Relaxed structures: Pm-3m YMg(100) on P-3m1 TiTe2(0001)

5 cells of YMg(100) on 6 of TiTe2(0001), with [010] along [11-20]; the film is strained by +3.4% and −0.5% in the plane and −1.6% along its normal. The learned potential PET-MAD placed the film on the substrate, for up to three pairs of terminations. DFT then relaxed up to 6 Å on each side of the interface, with the rest of the substrate held and the rest of the film rigid, and the same atoms of each slab alone.

The interface (20 Mg, 24 Te, 12 Ti and 20 Y atoms), relaxed in r2SCAN+rVV10:
76
Lattice="3.7823 0 0 0 19.6535 0 0 0 38.4" pbc="T T F"
Te 1.885 1.087 6.526
Te 3.776 4.363 6.526
Te 1.885 7.639 6.526
Te 3.776 10.914 6.526
Te 1.885 14.19 6.526
Te 3.776 17.465 6.526
Ti 1.88 3.262 8.243
Ti 3.771 6.538 8.243
Ti 1.88 9.813 8.243
Ti 3.771 13.089 8.243
Ti 1.88 16.364 8.243
Ti 3.771 19.64 8.243
Te 3.775 2.182 9.951
Te 1.884 5.458 9.951
Te 3.775 8.733 9.951
Te 1.884 12.009 9.951
Te 3.775 15.285 9.951
Te 1.884 18.56 9.951
Te 1.885 14.245 12.916
Te 3.775 17.596 13
Te 1.884 1.079 13.194
Te 3.778 10.735 13.155
Te 1.887 7.622 13.368
Te 3.777 4.423 13.522
Ti 3.776 13.06 14.477
Ti 1.884 16.474 14.595
Ti 3.775 0 14.885
Ti 1.887 3.056 14.972
Ti 1.888 9.847 14.976
Ti 3.778 6.915 15.175
Te 3.777 15.241 16.208
Te 1.885 12.284 16.303
Te 1.887 5.419 16.547
Te 1.883 18.378 16.593
Te 3.778 2.057 16.82
Te 0.001 9.054 17.108
Y 1.889 15.766 18.55
Y 3.772 19.289 18.744
Y 1.889 3.436 18.865
Y 1.896 7.208 18.871
Y 1.895 10.963 18.892
Mg 0.003 13.383 20.487
Mg 0.003 5.355 20.765
Mg 0.003 17.023 20.826
Mg 0.004 9.183 20.86
Mg 0.005 1.713 21.006
Y 1.894 19.153 22.397
Y 1.895 11.352 22.492
Y 1.895 7.314 22.6
Y 1.896 15.109 22.581
Y 1.896 3.557 22.7
Mg 0.004 1.471 24.421
Mg 0.004 5.402 24.421
Mg 0.004 9.332 24.421
Mg 0.004 13.263 24.421
Mg 0.004 17.194 24.421
Y 1.896 3.436 26.292
Y 1.896 7.367 26.292
Y 1.896 11.298 26.292
Y 1.896 15.228 26.292
Y 1.896 19.159 26.292
Mg 0.005 1.47 28.13
Mg 0.005 5.401 28.13
Mg 0.005 9.332 28.13
Mg 0.005 13.262 28.13
Mg 0.005 17.193 28.13
Y 1.893 3.436 30.01
Y 1.893 7.366 30.01
Y 1.893 11.297 30.01
Y 1.893 15.228 30.01
Y 1.893 19.159 30.01
Mg 0.004 1.47 31.911
Mg 0.004 5.4 31.911
Mg 0.004 9.331 31.911
Mg 0.004 13.262 31.911
Mg 0.004 17.192 31.911

The strained slab of Pm-3m YMg(100) alone (20 Mg and 20 Y atoms), relaxed in r2SCAN+rVV10:
40
Lattice="3.7823 0 0 0 19.6535 0 0 0 26.88" pbc="T T F"
Y 1.907 3.453 6.942
Y 1.906 7.375 6.938
Y 1.906 11.295 6.939
Y 1.905 15.244 6.942
Y 1.906 19.166 6.944
Mg 0.016 1.484 8.729
Mg 0.018 5.416 8.732
Mg 0.017 9.338 8.733
Mg 0.016 13.268 8.721
Mg 0.017 17.205 8.737
Y 1.903 3.449 10.59
Y 1.905 7.375 10.594
Y 1.903 11.309 10.589
Y 1.904 15.229 10.588
Y 1.904 19.172 10.591
Mg 0.017 1.478 12.452
Mg 0.017 5.408 12.452
Mg 0.017 9.339 12.452
Mg 0.017 13.27 12.452
Mg 0.017 17.201 12.452
Y 1.908 3.443 14.324
Y 1.908 7.374 14.324
Y 1.908 11.305 14.324
Y 1.908 15.235 14.324
Y 1.908 19.166 14.324
Mg 0.018 1.477 16.161
Mg 0.018 5.408 16.161
Mg 0.018 9.339 16.161
Mg 0.018 13.269 16.161
Mg 0.018 17.2 16.161
Y 1.906 3.443 18.041
Y 1.906 7.373 18.041
Y 1.906 11.304 18.041
Y 1.906 15.235 18.041
Y 1.906 19.165 18.041
Mg 0.017 1.477 19.942
Mg 0.017 5.407 19.942
Mg 0.017 9.338 19.942
Mg 0.017 13.269 19.942
Mg 0.017 17.199 19.942

The interface (20 Mg, 24 Te, 12 Ti and 20 Y atoms), relaxed in r2SCAN+rVV10:
76
Lattice="3.7823 0 0 0 19.6535 0 0 0 38.4" pbc="T T F"
Te 1.885 1.087 6.662
Te 3.776 4.363 6.662
Te 1.885 7.639 6.662
Te 3.776 10.914 6.662
Te 1.885 14.19 6.662
Te 3.776 17.465 6.662
Ti 1.88 3.262 8.379
Ti 3.771 6.538 8.379
Ti 1.88 9.813 8.379
Ti 3.771 13.089 8.379
Ti 1.88 16.364 8.379
Ti 3.771 19.64 8.379
Te 3.775 2.182 10.087
Te 1.884 5.458 10.087
Te 3.775 8.733 10.087
Te 1.884 12.009 10.087
Te 3.775 15.285 10.087
Te 1.884 18.56 10.087
Te 1.88 14.248 13.002
Te 3.77 17.672 13.13
Te 3.772 10.782 13.193
Te 1.88 1.213 13.525
Te 1.88 7.504 13.527
Te 3.773 4.393 14.023
Ti 3.771 13.113 14.618
Ti 1.879 16.477 14.675
Ti 1.881 9.838 14.944
Ti 3.771 19.64 15.108
Ti 3.771 6.864 15.364
Ti 1.882 3.051 15.467
Te 3.77 15.273 16.292
Te 1.879 12.162 16.388
Te 1.878 18.325 16.683
Te 3.773 9.159 16.928
Te 1.877 5.649 17.224
Te 3.775 1.91 17.256
Mg 3.765 12.337 18.587
Mg 3.766 19.043 18.719
Mg 3.763 4.13 18.926
Mg 3.763 7.285 18.926
Mg 3.764 15.537 19.067
Y 1.869 9.837 20.339
Y 1.868 1.741 20.476
Y 1.873 17.547 20.832
Y 1.873 5.701 20.859
Y 1.872 13.575 20.906
Mg 3.762 7.878 22.398
Mg 3.762 3.627 22.495
Mg 3.762 19.587 22.539
Mg 3.761 11.501 22.553
Mg 3.762 15.585 22.64
Y 1.87 1.804 24.38
Y 1.87 5.735 24.38
Y 1.87 9.666 24.38
Y 1.87 13.596 24.38
Y 1.87 17.527 24.38
Mg 3.762 3.77 26.252
Mg 3.762 7.7 26.252
Mg 3.762 11.631 26.252
Mg 3.762 15.562 26.252
Mg 3.762 19.492 26.252
Y 1.866 1.807 28.114
Y 1.866 5.737 28.114
Y 1.866 9.668 28.114
Y 1.866 13.599 28.114
Y 1.866 17.529 28.114
Mg 3.761 3.773 29.977
Mg 3.761 7.703 29.977
Mg 3.761 11.634 29.977
Mg 3.761 15.565 29.977
Mg 3.761 19.495 29.977
Y 1.868 1.806 31.764
Y 1.868 5.737 31.764
Y 1.868 9.668 31.764
Y 1.868 13.598 31.764
Y 1.868 17.529 31.764

The strained slab of Pm-3m YMg(100) alone (20 Mg and 20 Y atoms), relaxed in r2SCAN+rVV10:
40
Lattice="3.7823 0 0 0 19.6535 0 0 0 26.88" pbc="T T F"
Mg 3.755 3.782 6.889
Mg 3.755 7.713 6.889
Mg 3.755 11.644 6.889
Mg 3.755 15.575 6.889
Mg 3.755 19.505 6.889
Y 1.864 1.817 8.835
Y 1.864 5.748 8.835
Y 1.864 9.679 8.835
Y 1.864 13.609 8.835
Y 1.864 17.54 8.835
Mg 3.755 3.783 10.711
Mg 3.755 7.713 10.711
Mg 3.755 11.644 10.711
Mg 3.755 15.575 10.711
Mg 3.755 19.505 10.711
Y 1.864 1.817 12.558
Y 1.864 5.748 12.558
Y 1.864 9.679 12.558
Y 1.864 13.609 12.558
Y 1.864 17.54 12.558
Mg 3.755 3.783 14.429
Mg 3.755 7.713 14.429
Mg 3.755 11.644 14.429
Mg 3.755 15.575 14.429
Mg 3.755 19.505 14.429
Y 1.86 1.82 16.291
Y 1.86 5.75 16.291
Y 1.86 9.681 16.291
Y 1.86 13.612 16.291
Y 1.86 17.543 16.291
Mg 3.755 3.786 18.154
Mg 3.755 7.716 18.154
Mg 3.755 11.647 18.154
Mg 3.755 15.578 18.154
Mg 3.755 19.509 18.154
Y 1.861 1.819 19.941
Y 1.861 5.75 19.941
Y 1.861 9.681 19.941
Y 1.861 13.611 19.941
Y 1.861 17.542 19.941
